Relaxed point defects in MgPSe3 (R-3)

Each is one defect in a periodic cell, named by the atoms that it adds and removes. Nearby atoms may have rearranged, and its site needn't be the most stable one. Unless it was free, the lattice is the bulk crystal's, which may come from another functional.

One interstitial P atom (Mg10P11Se30, charge +5), loosely relaxed in r2SCAN+rVV10:
51
Lattice="0 -7.3828 -6.7447 9.5905 -5.5371 0 -3.1968 -9.2285 6.7447" pbc="T T T"
Se 4.211 -10.96 -5.499
Se 1.233 -9.15 -5.43
Se 7.491 -12.884 -5.031
P 3.384 -9 -4.606
P 6.415 -14.723 -4.457
Mg 3.286 -13.047 -3.26
Mg 6.554 -11.166 -3.17
Mg -0.188 -11.076 -3.229
Mg 6.455 -7.308 -3.248
Mg -0.162 -7.28 -3.128
P 3.226 -9.248 -2.376
P 6.371 -14.773 -2.238
P -0.198 -3.687 -2.093
Se 2.135 -11.056 -1.858
Se 2.093 -14.837 -1.761
Se 2.188 -7.421 -1.796
Se -1.095 -13.021 -1.7
Se 5.303 -9.257 -1.733
Se 5.309 -16.58 -1.633
Se 5.333 -12.933 -1.606
Se -1.102 -9.23 -1.6
Se 5.316 -5.458 -1.632
Se 2.084 -3.786 -1.602
Se 8.495 -11.057 -1.351
Se 8.507 -7.363 -1.424
P 2.021 -3.81 0.655
Se 1.033 -9.266 1.434
Se 1.297 -16.52 1.493
Se 7.302 -12.984 1.522
Se 4.27 -14.732 1.642
Se 4.27 -11.077 1.569
Se 4.313 -7.3 1.613
Se 1.087 -12.861 1.656
Se 7.465 -9.169 1.651
Se 1.071 -5.452 1.683
Se 4.281 -18.454 1.844
Se -2.139 -14.79 1.844
Se -2.149 -11.139 1.815
P 3.219 -12.884 2.244
P -0.294 -7.77 2.183
P 6.399 -18.494 2.416
Mg 0.19 -14.842 3.251
Mg 3.274 -9.233 3.286
Mg 0.142 -10.993 3.364
Mg 6.323 -11.043 3.378
Mg 6.308 -14.799 3.5
P -0.014 -7.422 4.414
P 3.22 -12.873 4.466
Se 5.311 -12.894 5.111
Se 2.189 -11.025 5.057
Se -1.055 -9.238 5.064

One interstitial P atom (Mg10P11Se30, charge -1), loosely relaxed in r2SCAN+rVV10:
51
Lattice="0 -7.3828 -6.7447 9.5905 -5.5371 0 -3.1968 -9.2285 6.7447" pbc="T T T"
Se 4.606 -10.451 -6.475
Se 7.436 -12.874 -4.926
Se 1.005 -9.195 -4.831
P 6.395 -14.718 -4.409
P 4.081 -11.061 -4.427
P 3.093 -9.209 -4.126
Mg -0.009 -11.085 -3.249
Mg -0.049 -7.347 -3.174
Mg 3.1 -12.994 -3.088
Mg 6.341 -11.031 -3.138
Mg 3.157 -5.504 -3.133
P 6.35 -14.79 -2.197
P 0.035 -3.667 -2.224
P 3.1 -9.123 -1.951
Se 5.492 -5.566 -1.766
Se 5.234 -16.627 -1.739
Se 2.073 -14.96 -1.659
Se 8.478 -7.389 -1.686
Se -1.074 -12.996 -1.609
Se 5.326 -12.991 -1.495
Se 8.518 -10.995 -1.512
Se -1.15 -9.296 -1.548
Se 2.044 -11.003 -1.401
Se 5.252 -9.093 -1.442
Se 2.028 -7.297 -1.364
Se 2.239 -3.581 -1.427
Se 4.278 -14.847 1.533
Se 4.326 -11.188 1.481
Se 4.1 -18.625 1.627
Se 1.065 -13.02 1.622
Se -2.219 -11.183 1.643
Se 0.959 -9.223 1.598
Se 7.464 -12.892 1.656
Se 7.439 -9.169 1.701
Se 4.285 -7.203 1.697
Se -2.156 -14.78 1.811
Se 1.096 -5.554 1.806
Se 0.877 -16.6 1.896
P 3.22 -13.007 2.102
P 6.264 -18.52 2.339
P -0.029 -7.391 2.282
Mg 3.262 -9.206 3.042
Mg 3.173 -16.681 3.279
Mg 6.374 -14.825 3.315
Mg -0.048 -11.14 3.326
Mg 6.385 -11.064 3.338
P 3.269 -12.954 4.293
P -0.049 -7.453 4.495
Se 2.289 -11.006 4.656
Se 5.349 -12.927 4.972
Se -1.104 -9.284 5.061

One interstitial P atom (Mg10P11Se30, charge -3), relaxed in r2SCAN+rVV10:
51
Lattice="0 -7.3828 -6.7447 9.5905 -5.5371 0 -3.1968 -9.2285 6.7447" pbc="T T T"
Se 4.85 -11.534 -5.627
Se 7.495 -13.019 -4.963
Se 0.801 -8.747 -4.743
P 2.95 -9.169 -4.413
Mg 3.299 -12.841 -3.763
Mg 0.085 -10.966 -3.504
Mg 6.229 -11.043 -3.433
Mg 3.262 -5.638 -3.336
Mg -0.107 -7.224 -2.878
P 6.327 -14.823 -2.266
P 3.043 -9.068 -2.231
Se 2.114 -14.656 -1.938
Se 5.139 -13.028 -1.763
Se -1.009 -12.917 -1.828
Se 5.476 -5.588 -1.803
Se 2.661 -3.65 -1.848
Se 5.272 -16.658 -1.717
Se 2.126 -11.031 -1.735
Se 5.187 -9.211 -1.734
P -0.176 -3.739 -1.697
Se 8.012 -11.085 -1.559
Se -1.19 -9.342 -1.553
Se 8.297 -7.321 -1.634
Se 2.132 -7.261 -1.34
P 2.923 -3.206 0.437
Se 1.454 -4.841 1.256
Se 4.258 -14.786 1.588
Se 1.107 -12.919 1.616
Se 4.264 -11.121 1.586
Se 1.008 -9.262 1.622
Se 4.327 -7.561 1.564
Se 0.981 -16.639 1.69
Se 7.36 -13.089 1.721
Se 7.478 -9.269 1.654
Se 4.367 -18.5 1.799
Se -2.161 -11.176 1.906
Se -2.24 -14.748 2.026
P -0.043 -7.317 2.085
P 3.21 -12.955 2.181
P 6.409 -7.451 2.267
P 6.372 -18.466 2.767
Mg 3.172 -16.671 3.264
Mg 6.403 -11.133 3.302
Mg 3.188 -9.239 3.259
Mg 0.113 -10.971 3.385
Mg 6.385 -14.868 3.481
P -0.025 -7.403 4.272
P 3.253 -12.935 4.403
Se 2.338 -11.029 5.046
Se 5.351 -12.93 5.05
Se -1.009 -9.185 5.123

One interstitial P atom (Mg10P11Se30, charge +2, atomic moments summing to 0.6 μB), relaxed in r2SCAN+rVV10:
51
Lattice="0 -7.3828 -6.7447 9.5905 -5.5371 0 -3.1968 -9.2285 6.7447" pbc="T T T"
Se 4.267 -11.043 -5.069
Se 1.081 -9.204 -5.062
Se 7.433 -12.911 -5.013
P 6.37 -14.759 -4.457
P 3.18 -9.242 -4.432
Mg 3.16 -12.887 -3.39
Mg -0.012 -11.086 -3.376
Mg -0.003 -7.391 -3.322
Mg 3.158 -5.514 -3.32
Mg 6.263 -11.184 -3.226
Mg 6.304 -7.401 -3.17
P -0.021 -3.681 -2.266
P 6.421 -14.738 -2.234
P 3.168 -9.23 -2.215
Se 5.369 -16.663 -1.763
Se 2.115 -14.724 -1.694
Se -1.093 -12.945 -1.669
Se 8.502 -11.035 -1.669
Se 8.529 -7.383 -1.669
Se 5.271 -13.004 -1.552
Se 2.108 -11.063 -1.638
Se -1.078 -9.254 -1.617
Se 5.283 -9.281 -1.592
Se 2.134 -7.39 -1.61
Se 5.292 -5.471 -1.625
Se 2.083 -3.681 -1.641
P 3.783 -16.559 0.38
Se 4.286 -18.519 1.644
Se -2.152 -14.774 1.629
Se 7.486 -12.981 1.639
Se 0.994 -12.902 1.642
Se -2.116 -11.084 1.62
Se 4.231 -11.079 1.607
Se 1.031 -5.563 1.643
Se 1.05 -16.61 1.742
Se 4.396 -14.793 1.662
Se 1.043 -9.233 1.655
Se 7.437 -9.191 1.657
Se 4.266 -7.343 1.676
P 3.079 -12.819 2.245
P 6.491 -18.454 2.254
P 0.005 -7.399 2.264
Mg 6.426 -11.169 3.257
Mg 3.16 -9.206 3.314
Mg -0.003 -11.053 3.414
Mg 6.533 -14.812 3.458
P 3.183 -12.915 4.454
P -0.018 -7.378 4.487
Se 5.307 -12.935 5.014
Se 2.152 -11.078 5.099
Se -1.01 -9.221 5.155

One interstitial P atom (Mg10P11Se30, charge +4, atomic moments summing to 0.7 μB), loosely relaxed in r2SCAN+rVV10:
51
Lattice="0 -7.3828 -6.7447 9.5905 -5.5371 0 -3.1968 -9.2285 6.7447" pbc="T T T"
Se 4.232 -10.911 -5.465
Se 1.245 -9.028 -5.398
Se 7.483 -12.908 -5.05
P 3.38 -8.989 -4.588
P 6.397 -14.748 -4.487
Mg 3.235 -13.062 -3.322
Mg -0.175 -11.129 -3.288
Mg 6.548 -11.162 -3.214
Mg -0.134 -7.305 -3.171
Mg 6.456 -7.323 -3.205
P 3.226 -9.235 -2.37
P 6.372 -14.781 -2.268
P -0.158 -3.685 -2.13
Se 2.133 -11.06 -1.891
Se 2.181 -7.419 -1.757
Se 5.316 -16.595 -1.669
Se 2.092 -14.837 -1.732
Se -1.108 -13.01 -1.67
Se 5.324 -12.94 -1.656
Se 5.305 -9.288 -1.718
Se 2.117 -3.722 -1.677
Se -1.098 -9.251 -1.644
Se 5.321 -5.456 -1.6
Se 8.518 -11.056 -1.399
Se 8.544 -7.363 -1.444
P 1.999 -3.774 0.638
Se 1.044 -9.279 1.524
Se 1.325 -16.503 1.555
Se 7.35 -13.013 1.602
Se 4.253 -11.104 1.588
Se 7.46 -9.189 1.628
Se 4.297 -7.323 1.587
Se 4.23 -14.754 1.681
Se 1.064 -12.866 1.689
Se 0.985 -5.588 1.661
Se 4.267 -18.439 1.828
Se -2.138 -14.789 1.821
Se -2.158 -11.136 1.785
P -0.173 -7.624 2.22
P 3.19 -12.899 2.272
P 6.39 -18.489 2.386
Mg 0.165 -14.834 3.293
Mg 3.242 -9.229 3.284
Mg 6.348 -11.083 3.362
Mg 0.115 -10.959 3.377
Mg 6.349 -14.776 3.473
P -0.024 -7.424 4.444
P 3.214 -12.87 4.494
Se 5.308 -12.906 5.123
Se 2.185 -11.022 5.082
Se -1.062 -9.229 5.111

One interstitial P atom (Mg10P11Se30, charge -2, atomic moments summing to 0.6 μB), loosely relaxed in r2SCAN+rVV10:
51
Lattice="0 -7.3828 -6.7447 9.5905 -5.5371 0 -3.1968 -9.2285 6.7447" pbc="T T T"
Se 4.914 -11.556 -5.377
Se 7.527 -13.057 -4.931
Se 0.773 -8.743 -4.783
P 6.414 -14.863 -4.432
P 2.912 -9.023 -4.421
Mg 3.349 -12.922 -3.602
Mg 0.061 -10.993 -3.427
Mg 6.395 -11.105 -3.281
Mg -0.085 -7.252 -2.9
P 6.35 -14.867 -2.217
P 3.147 -9.148 -2.23
Se 2.329 -3.7 -1.956
Se 2.109 -14.71 -1.866
P -0.023 -3.625 -1.947
Se -1.03 -12.942 -1.787
Se 5.319 -5.54 -1.799
Se 5.284 -16.699 -1.665
Se 5.248 -13.044 -1.654
Se 2.183 -11.05 -1.713
Se 5.278 -9.227 -1.712
Se 8.433 -7.225 -1.666
Se 8.291 -11.054 -1.484
Se -1.154 -9.37 -1.528
Se 2.213 -7.301 -1.477
P 3.004 -3.191 0.845
Se 1.487 -4.88 1.438
Se 1.078 -12.895 1.527
Se 1.038 -16.63 1.642
Se 4.213 -14.777 1.579
Se 4.233 -11.106 1.611
Se 1.039 -9.233 1.592
Se 4.327 -7.584 1.63
Se 7.364 -13.013 1.664
Se -2.223 -11.134 1.715
Se 7.489 -9.276 1.674
Se 4.267 -18.488 1.788
Se -2.331 -14.776 1.856
P -0.032 -7.312 2.073
P 3.168 -12.942 2.168
P 6.335 -18.44 2.537
Mg -0.015 -14.783 3.216
Mg 3.193 -16.617 3.334
Mg 6.387 -11.127 3.319
Mg -0.004 -11.017 3.25
Mg 3.157 -9.274 3.331
Mg 6.378 -14.791 3.368
P -0.014 -7.39 4.263
P 3.175 -12.933 4.39
Se 5.272 -12.918 5.044
Se 2.133 -11.102 5.026
Se -1.029 -9.193 5.023

One interstitial P atom (Mg10P11Se30, charge -4, atomic moments summing to 0.6 μB), relaxed in r2SCAN+rVV10:
51
Lattice="0 -7.3828 -6.7447 9.5905 -5.5371 0 -3.1968 -9.2285 6.7447" pbc="T T T"
Se 4.904 -11.523 -5.709
Se 7.524 -13.039 -5.002
Se 0.826 -8.773 -4.78
P 2.975 -9.22 -4.434
Mg 3.31 -12.79 -3.792
Mg 0.076 -10.978 -3.552
Mg 6.266 -11.072 -3.484
Mg 3.338 -5.708 -3.312
Mg -0.079 -7.241 -2.924
P 6.334 -14.81 -2.286
P 3.044 -9.101 -2.25
Se 2.087 -14.547 -1.986
Se -1.044 -12.866 -1.861
Se 5.167 -12.991 -1.804
Se 2.104 -11.059 -1.769
Se 5.458 -5.891 -1.806
Se 5.228 -16.594 -1.711
Se 5.184 -9.331 -1.739
P -0.088 -3.779 -1.742
Se 8.057 -11.09 -1.593
Se -1.176 -9.323 -1.593
Se 8.366 -7.389 -1.612
Se 2.111 -7.311 -1.347
P 2.958 -3.223 0.388
Se 1.478 -4.848 1.209
Se 4.325 -7.527 1.538
Se 0.966 -9.212 1.586
Se 1 -16.7 1.664
Se 4.224 -14.751 1.679
Se 7.309 -13.066 1.714
Se 1.09 -12.929 1.704
Se 4.201 -11.161 1.686
Se 7.429 -9.3 1.656
Se 4.417 -18.522 1.773
Se -2.138 -11.147 1.939
Se -2.176 -14.756 2.013
P -0.094 -7.278 2.053
P 6.407 -7.453 2.245
P 3.151 -12.966 2.43
P 6.427 -18.475 2.741
Mg 3.208 -16.737 3.249
Mg 3.161 -9.175 3.221
Mg 6.306 -11.153 3.366
Mg 0.174 -10.891 3.442
Mg 6.321 -14.832 3.503
P -0.052 -7.348 4.243
P 3.094 -12.946 4.694
Se -0.394 -12.882 4.882
Se 5.311 -12.94 5.092
Se 2.299 -10.704 5.053
Se -1.051 -9.111 5.114

One interstitial Se atom (Mg10P10Se31, charge +2), loosely relaxed in r2SCAN+rVV10:
51
Lattice="0 -7.3828 -6.7447 9.5905 -5.5371 0 -3.1968 -9.2285 6.7447" pbc="T T T"
Se 7.491 -12.98 -5.054
Se 4.294 -11.132 -5.058
Se 1.172 -9.057 -5.125
P 3.379 -9.251 -4.472
P 6.399 -14.776 -4.401
Mg 6.398 -11.056 -3.394
Mg 3.318 -12.944 -3.152
Mg -0.11 -11.118 -3.183
Mg -0.155 -7.287 -3.207
P -0.153 -3.633 -2.435
P 3.225 -9.21 -2.267
P 6.392 -14.763 -2.184
Se 2.059 -3.674 -1.968
Se 2.146 -7.364 -1.763
Se 2.131 -11.019 -1.663
Se 8.495 -7.341 -1.729
Se 5.249 -5.517 -1.715
Se 5.301 -16.573 -1.589
Se 2.061 -14.849 -1.624
Se -1.119 -13.011 -1.587
Se 5.419 -12.894 -1.557
Se 8.452 -10.954 -1.633
Se -1.076 -9.23 -1.581
Se 5.319 -9.215 -1.639
Se 1.178 -3.726 0.417
Se 4.213 -18.443 1.55
Se 1.16 -16.677 1.546
Se -2.212 -14.803 1.649
Se 4.195 -14.738 1.583
Se 1.048 -12.882 1.602
Se 7.418 -12.866 1.632
Se -2.165 -11.104 1.583
Se 4.234 -11.073 1.65
Se 1.041 -9.198 1.593
Se 4.289 -7.346 1.743
Se 7.44 -9.238 1.762
Se 1.196 -5.718 1.873
P 6.318 -18.46 2.123
P 3.164 -12.908 2.222
P -0.124 -7.504 2.32
Mg 0.072 -14.848 3.174
Mg 3.183 -16.58 3.342
Mg 6.324 -14.747 3.277
Mg 0.042 -10.983 3.266
Mg 6.309 -11.077 3.448
Mg 3.196 -9.245 3.385
P 3.142 -12.93 4.44
P -0.057 -7.444 4.534
Se 5.248 -12.968 5.062
Se 2.085 -11.107 5.065
Se -1.142 -9.27 5.05

One interstitial Se atom (Mg10P10Se31, charge +4), loosely relaxed in r2SCAN+rVV10:
51
Lattice="0 -7.3828 -6.7447 9.5905 -5.5371 0 -3.1968 -9.2285 6.7447" pbc="T T T"
Mg 6.521 -11.041 -6.381
Se 1.218 -9.217 -4.994
Se 7.656 -12.931 -4.879
Se 4.304 -11.121 -4.887
P 6.455 -14.781 -4.425
P 3.303 -9.168 -4.374
Mg 3.145 -13.006 -3.266
Mg 0.082 -11.124 -3.325
Mg 6.489 -7.268 -3.197
Mg 0.212 -7.445 -3.134
Se 6.495 -11.087 -2.956
P 0.047 -14.772 -2.208
P 6.528 -14.801 -2.211
P 3.252 -9.27 -2.161
P 0.087 -3.637 -2.153
Se 5.366 -16.541 -1.612
Se 2.173 -14.83 -1.606
Se -0.977 -12.931 -1.585
Se 2.209 -11.082 -1.558
Se -0.983 -9.277 -1.553
Se 8.649 -7.346 -1.554
Se 5.392 -5.41 -1.581
Se 5.39 -12.956 -1.529
Se 8.631 -11.066 -1.453
Se 5.417 -9.233 -1.489
Se 2.367 -7.385 -1.488
Se 2.173 -3.787 -1.518
Se -2.129 -14.829 1.747
Se 4.319 -14.758 1.686
Se 1.118 -12.873 1.693
Se 7.517 -12.906 1.717
Se -2.052 -11.154 1.69
Se 4.359 -11.07 1.675
Se 1.087 -9.248 1.705
Se 7.543 -9.167 1.664
Se 4.381 -7.287 1.664
Se 1.101 -5.583 1.672
Se 1.235 -16.641 1.751
Se 4.339 -18.364 1.882
P 3.258 -12.897 2.176
P 0.045 -7.415 2.316
P 6.535 -18.495 2.369
Mg 3.248 -9.183 3.332
Mg 6.525 -14.768 3.378
Mg 0.061 -14.744 3.372
Mg 6.519 -11.045 3.419
Mg 0.041 -11.044 3.488
P 3.281 -12.869 4.36
Se 5.346 -12.916 5.141
Se 2.266 -11.085 5.161
Se -1.027 -9.202 5.17

One interstitial Se atom (Mg10P10Se31, charge -2), loosely relaxed in r2SCAN+rVV10:
51
Lattice="0 -7.3828 -6.7447 9.5905 -5.5371 0 -3.1968 -9.2285 6.7447" pbc="T T T"
Se 0.92 -9.599 -5.38
Se 7.338 -13.114 -5.162
Se 4.318 -11.103 -4.994
P 3.197 -9.259 -4.457
P 6.282 -14.779 -4.255
Mg 0.085 -7.545 -3.779
Mg 6.492 -11.061 -3.437
Mg 0.049 -11.078 -3.297
Mg 3.262 -12.877 -3.163
P 3.379 -9.187 -2.285
P 0.01 -14.775 -2.183
P 6.383 -14.675 -2.063
Se 8.695 -11.353 -2.087
P -0.012 -3.66 -2.111
Se 2.147 -7.412 -1.807
Se 5.266 -5.563 -1.774
Se 2.212 -3.733 -1.82
Se 2.237 -10.964 -1.579
Se -1.048 -9.195 -1.624
Se 5.525 -9.19 -1.625
Se 2.103 -14.824 -1.533
Se -0.939 -12.909 -1.525
Se 5.4 -12.802 -1.51
Se 5.242 -16.449 -1.37
Se 8.715 -9.113 0.012
Se -2.075 -14.772 1.476
Se 4.206 -14.633 1.477
Se -2.004 -11.189 1.505
Se 4.359 -18.484 1.559
Se 1.118 -16.683 1.599
Se 1.11 -12.796 1.624
Se 7.561 -12.654 1.708
Se 1.051 -9.214 1.724
Se 1.215 -5.574 1.84
Se 4.365 -11.049 1.854
Se 4.187 -7.37 1.872
Se 7.173 -9.368 2.215
P 6.464 -18.504 2.284
P 3.199 -12.868 2.255
P 0.076 -7.348 2.352
Mg 6.519 -14.698 2.908
Mg 3.253 -16.618 3.214
Mg -0.019 -14.78 3.203
Mg -0.05 -11.068 3.384
Mg 3.181 -9.245 3.505
Mg 6.291 -11.103 3.881
Se 5.465 -16.29 4.504
P 3.153 -12.967 4.473
Se -1.167 -9.176 5.029
Se 5.25 -13.086 5.132
Se 2.134 -11.128 5.137

One interstitial Se atom (Mg10P10Se31, charge -4), loosely relaxed in r2SCAN+rVV10:
51
Lattice="0 -7.3828 -6.7447 9.5905 -5.5371 0 -3.1968 -9.2285 6.7447" pbc="T T T"
Se 7.416 -12.973 -4.929
Se 4.267 -11.295 -4.714
P 3.056 -9.351 -4.745
Se 0.764 -9.202 -4.534
P 6.368 -14.757 -4.287
Mg 6.37 -11.062 -3.215
Mg 3.116 -12.897 -3.096
Mg 0.003 -7.284 -3.116
Mg -0.01 -11.087 -3.049
P -0.052 -3.704 -3
P 3.228 -9.166 -2.372
Se 2.079 -3.905 -2.413
P -0.071 -14.807 -2.181
P 6.375 -14.744 -2.062
Se 8.604 -7.5 -1.959
Se 8.562 -10.895 -1.79
Se 5.296 -5.504 -1.821
Se 2.301 -7.278 -1.684
Se 2.084 -14.778 -1.594
Se 5.31 -9.171 -1.615
Se 5.276 -16.585 -1.513
Se -1.064 -12.919 -1.494
Se 5.324 -12.925 -1.453
Se 2.177 -10.933 -1.475
Se -1.141 -9.179 -1.426
Se 2.568 -2.602 -0.149
P 6.241 -18.573 1.47
Se -2.293 -15.13 1.534
Se 1.198 -12.833 1.517
Se 3.929 -18.654 1.618
Se 1.148 -16.725 1.617
Se 4.394 -14.741 1.636
Se 4.361 -11.056 1.707
Se -1.965 -10.785 1.673
Se 1.153 -9.015 1.68
Se 7.513 -12.746 1.795
Se 4.262 -7.378 1.841
Se 1.079 -5.398 1.797
Se 7.404 -9.219 1.869
P 3.288 -12.93 2.175
P 0.046 -7.233 2.383
Mg -0.042 -14.923 2.922
Mg 0.032 -11.004 3.226
Mg 3.215 -16.689 3.282
Mg 6.609 -14.814 3.437
Mg 3.225 -9.202 3.433
Mg 6.394 -11.042 3.567
P 3.244 -12.948 4.388
Se 2.207 -11.103 4.958
Se 5.34 -12.997 5.094
Se -0.866 -9.582 5.367

One interstitial Se atom (Mg10P10Se31, charge +3, atomic moments summing to 0.7 μB), loosely relaxed in r2SCAN+rVV10:
51
Lattice="0 -7.3828 -6.7447 9.5905 -5.5371 0 -3.1968 -9.2285 6.7447" pbc="T T T"
Mg 6.404 -11.058 -6.285
Se 3.996 -11.12 -5.232
Se 7.633 -12.936 -4.868
Se 1.133 -9.118 -4.946
P 3.264 -9.19 -4.455
P 6.453 -14.78 -4.42
Mg 3.185 -12.962 -3.32
Mg 0.087 -11.092 -3.334
Mg 6.507 -7.323 -3.191
Mg 0.185 -7.361 -3.096
Se 6.383 -11.137 -2.923
P 0.061 -14.762 -2.2
P 6.518 -14.794 -2.204
P 3.284 -9.296 -2.226
P 0.149 -3.664 -2.119
Se 5.366 -16.54 -1.603
Se 2.191 -14.808 -1.625
Se -0.965 -12.918 -1.585
Se 2.22 -11.088 -1.591
Se 5.42 -5.432 -1.579
Se 2.274 -3.689 -1.603
Se 5.336 -12.964 -1.538
Se -0.998 -9.255 -1.537
Se 5.434 -9.286 -1.498
Se 2.403 -7.422 -1.52
Se 8.663 -7.376 -1.542
Se -0.729 -5.506 -1.308
Se 1.237 -16.652 1.738
Se 4.329 -14.766 1.708
Se 1.149 -12.876 1.689
Se 7.509 -12.917 1.743
Se -2.08 -11.147 1.703
Se 4.371 -11.075 1.688
Se 1.097 -9.23 1.703
Se 7.53 -9.18 1.683
Se 4.379 -7.301 1.659
Se 1.115 -5.588 1.704
Se -2.121 -14.82 1.751
Se 4.331 -18.386 1.9
P 3.276 -12.904 2.201
P 0.04 -7.406 2.328
P 6.52 -18.503 2.395
Mg 3.26 -9.178 3.336
Mg 0.078 -14.755 3.366
Mg 6.52 -14.795 3.423
Mg 6.514 -11.051 3.446
Mg 0.05 -11.028 3.446
P 3.304 -12.879 4.39
Se 5.361 -12.922 5.168
Se 2.288 -11.083 5.154
Se -0.995 -9.197 5.177

One interstitial Se atom (Mg10P10Se31, charge +1, atomic moments summing to 0.6 μB), loosely relaxed in r2SCAN+rVV10:
51
Lattice="0 -7.3828 -6.7447 9.5905 -5.5371 0 -3.1968 -9.2285 6.7447" pbc="T T T"
Se 7.495 -12.97 -4.983
Se 4.266 -11.117 -4.942
Se 1.089 -9.078 -4.725
P 6.399 -14.78 -4.384
P 3.321 -9.263 -4.305
Mg 6.384 -11.08 -3.314
Mg 3.215 -12.961 -3.202
Mg -0.054 -11.134 -3.191
Mg -0.132 -7.278 -3.094
P -0.137 -3.649 -2.473
P 6.377 -14.788 -2.171
P 3.265 -9.21 -2.114
Se 2.089 -3.779 -2.138
Se 8.515 -7.33 -1.809
Se 5.245 -5.52 -1.758
Se 5.286 -16.614 -1.618
Se 2.065 -14.867 -1.619
Se -1.11 -13.031 -1.587
Se 5.357 -12.944 -1.551
Se 8.467 -10.927 -1.58
Se 5.379 -9.203 -1.556
Se 2.206 -7.334 -1.648
Se 2.163 -11.03 -1.544
Se -1.103 -9.266 -1.534
Se 1.369 -3.249 0.175
Se 4.165 -18.484 1.546
Se 4.195 -14.752 1.547
Se 1.051 -12.897 1.544
Se -2.204 -11.134 1.514
Se 1.107 -16.747 1.571
Se -2.279 -14.848 1.626
Se 7.465 -12.866 1.633
Se 4.249 -11.09 1.635
Se 1.06 -9.176 1.588
Se 4.291 -7.347 1.741
Se 7.468 -9.216 1.754
Se 1.091 -5.571 1.794
P 6.28 -18.489 2.083
P 3.161 -12.922 2.178
P -0.041 -7.42 2.302
Mg 0.053 -14.897 3.102
Mg 6.348 -14.751 3.207
Mg 0.014 -11.002 3.195
Mg 3.184 -16.598 3.312
Mg 6.349 -11.082 3.406
Mg 3.189 -9.25 3.357
P 3.141 -12.937 4.393
P -0.046 -7.459 4.512
Se 5.248 -12.98 5.013
Se 2.071 -11.123 5.015
Se -1.144 -9.294 5.008

One interstitial Se atom (Mg10P10Se31, charge -1, atomic moments summing to 0.6 μB), relaxed in r2SCAN+rVV10:
51
Lattice="0 -7.3828 -6.7447 9.5905 -5.5371 0 -3.1968 -9.2285 6.7447" pbc="T T T"
Se 1.137 -9.424 -5.154
Se 7.411 -13.096 -5.099
Se 4.335 -11.106 -5.01
P 3.262 -9.275 -4.431
P 6.332 -14.794 -4.272
Mg 0.1 -7.499 -3.599
Mg 6.5 -11.097 -3.36
Mg 3.243 -12.913 -3.255
Mg 0.067 -11.083 -3.232
P 0.012 -14.775 -2.236
P 3.358 -9.214 -2.238
P 6.38 -14.723 -2.074
P -0.042 -3.7 -2.148
Se 8.689 -11.349 -1.944
Se 2.153 -3.713 -1.756
Se 2.191 -7.428 -1.723
Se 5.295 -5.553 -1.748
Se 2.106 -14.811 -1.593
Se 2.25 -11.018 -1.586
Se -1.069 -9.228 -1.566
Se 5.505 -9.196 -1.623
Se -0.979 -12.95 -1.545
Se 5.361 -12.861 -1.54
Se 5.248 -16.513 -1.43
Se 8.516 -8.722 -0.143
Se -2.086 -14.801 1.541
Se 4.208 -14.664 1.501
Se -2.04 -11.207 1.529
Se 4.346 -18.543 1.588
Se 1.074 -16.678 1.602
Se 1.099 -12.848 1.626
Se 7.549 -12.684 1.639
Se 1.058 -9.193 1.676
Se 1.141 -5.521 1.75
Se 4.32 -11.058 1.793
Se 4.25 -7.409 1.805
P 3.196 -12.886 2.25
Se 7.287 -9.364 2.181
P 6.449 -18.533 2.285
P 0.057 -7.338 2.294
Mg 6.541 -14.659 2.929
Mg 3.206 -16.633 3.203
Mg -0.022 -14.763 3.284
Mg -0.037 -11.09 3.365
Mg 3.18 -9.249 3.464
Mg 6.29 -11.118 3.771
Se 5.429 -16.296 4.448
P 3.167 -12.951 4.469
Se -1.134 -9.191 4.991
Se 5.264 -13.044 5.123
Se 2.121 -11.118 5.108

One interstitial Se atom (Mg10P10Se31, charge -3, atomic moments summing to 0.6 μB), relaxed in r2SCAN+rVV10:
51
Lattice="0 -7.3828 -6.7447 9.5905 -5.5371 0 -3.1968 -9.2285 6.7447" pbc="T T T"
Se 7.43 -12.965 -4.918
Se 4.318 -11.263 -4.745
P 3.075 -9.328 -4.749
Se 0.773 -9.132 -4.573
P 6.367 -14.758 -4.3
Mg 3.133 -12.894 -3.153
Mg 6.371 -11.062 -3.215
Mg -0.006 -11.07 -3.124
Mg -0.004 -7.3 -3.078
P -0.059 -3.732 -2.766
P 3.232 -9.166 -2.391
Se 2.095 -3.945 -2.358
P 6.366 -14.754 -2.074
Se 8.603 -7.492 -1.85
Se 5.282 -5.483 -1.805
Se 8.531 -10.939 -1.695
Se 2.311 -7.28 -1.693
Se 2.09 -14.774 -1.634
Se 5.315 -9.168 -1.629
Se 5.266 -16.597 -1.545
Se -1.056 -12.902 -1.543
Se 5.318 -12.936 -1.461
Se 2.174 -10.936 -1.53
Se -1.146 -9.213 -1.431
Se 2.592 -2.586 -0.141
Se -2.314 -15.037 1.524
Se 1.192 -12.847 1.515
Se 4.018 -18.562 1.608
Se 1.178 -16.719 1.604
Se 4.369 -14.752 1.649
Se -2.064 -10.914 1.623
P 6.268 -18.533 1.746
Se 4.356 -11.067 1.679
Se 1.106 -9.062 1.658
Se 1.076 -5.416 1.735
Se 7.502 -12.815 1.778
Se 7.406 -9.21 1.834
Se 4.267 -7.368 1.805
P 3.285 -12.924 2.183
P 0.041 -7.247 2.352
Mg -0.012 -14.93 2.922
Mg 0.029 -11.034 3.231
Mg 3.2 -16.644 3.327
Mg 6.571 -14.826 3.448
Mg 3.221 -9.202 3.391
Mg 6.395 -11.051 3.532
P 3.243 -12.935 4.394
P -0.062 -7.408 4.532
Se 2.215 -11.088 4.952
Se 5.339 -12.998 5.094
Se -0.875 -9.575 5.33
